Computed properties of MgCdCuInSe4 (Cm)

MgCdCuInSe4 was modelled from Mg2CuInSe4 (Cm; itself a constructed crystal) by replacing 50% of the Mg by Cd in an ordered pattern.

How was it computed?
r2SCAN: meta-GGA DFT (our DFT code), gave the structure
HSE06: hybrid DFT (our DFT code), relaxed for itself
PBEsol: plane-wave DFT (our DFT code), relaxed for itself

Computing times, on virtual CPUs of a shared AMD EPYC server
Method | k-points | One run
r2SCAN (our DFT code) | 6×4×6 | 2.2 min on 1 CPU
r2SCAN (VASP) | 6×4×6 | not given
PBEsol (our DFT code) | 6×4×6 | 81 s on 1 CPU
r2SCAN+rVV10 (our DFT code) | 6×4×6 | 56 s on 1 CPU
HSE12s (our DFT code) | 4×2×4 | 85 s on 2 CPUs
HSE06 (our DFT code) | 4×2×4 | 74 s on 2 CPUs
One run is the wall time to compute the 8-atom cell from scratch, at fixed geometry with those k-points, plus any analysis of its bands, orbitals and charges, which differs between methods. Semilocal runs correct the energies, forces and stresses of HSE12s (our DFT code) and HSE06 (our DFT code) for a coarse k-mesh, and a single run's time leaves them out.

The HSE06 k-mesh is coarse, which can put its gap about 0.1 eV off.

Where are the atoms?
{"space_group": "Cm (No. 8)", "abc_angstrom": [15.486, 4.199, 7.24], "angles": [90, 117.7, 90], "sites": [["Cd", "2a", 0.2486, 0, 0.5821], ["Mg", "2a", 0.7428, 0, 0.0992], ["Cu", "2a", 0.9975, 0, 0.0035], ["Se", "2a", 0.176, 0, 0.1796], ["Se", "2a", 0.4398, 0, 0.8147], ["Se", "2a", 0.6809, 0, 0.7015], ["Se", "2a", 0.9347, 0, 0.2655], ["In", "2a", 0.4902, 0, 0.5207]]}

What does the calculation predict?
Property | Method and value
Band gap (eV) | r2SCAN gives 0.14, HSE06 gives 0.93, PBEsol gives 0.00
Formation energy (eV/atom) | r2SCAN gives −0.806, HSE06 gives −0.817, PBEsol gives −0.619
Volume per atom (Å³) | r2SCAN gives 26.05, HSE06 gives 26.32, PBEsol gives 25.55
Bulk modulus (GPa) | PBEsol gives 54

The r2SCAN gap is so narrow that the bands may be crossed or inverted. Local-orbital rev-vdW-DF2 in the program CP2K has no result, as it failed a test of convergence.

What is known of its stability?
At 0 K, r2SCAN finds no imaginary vibration at the zone centre.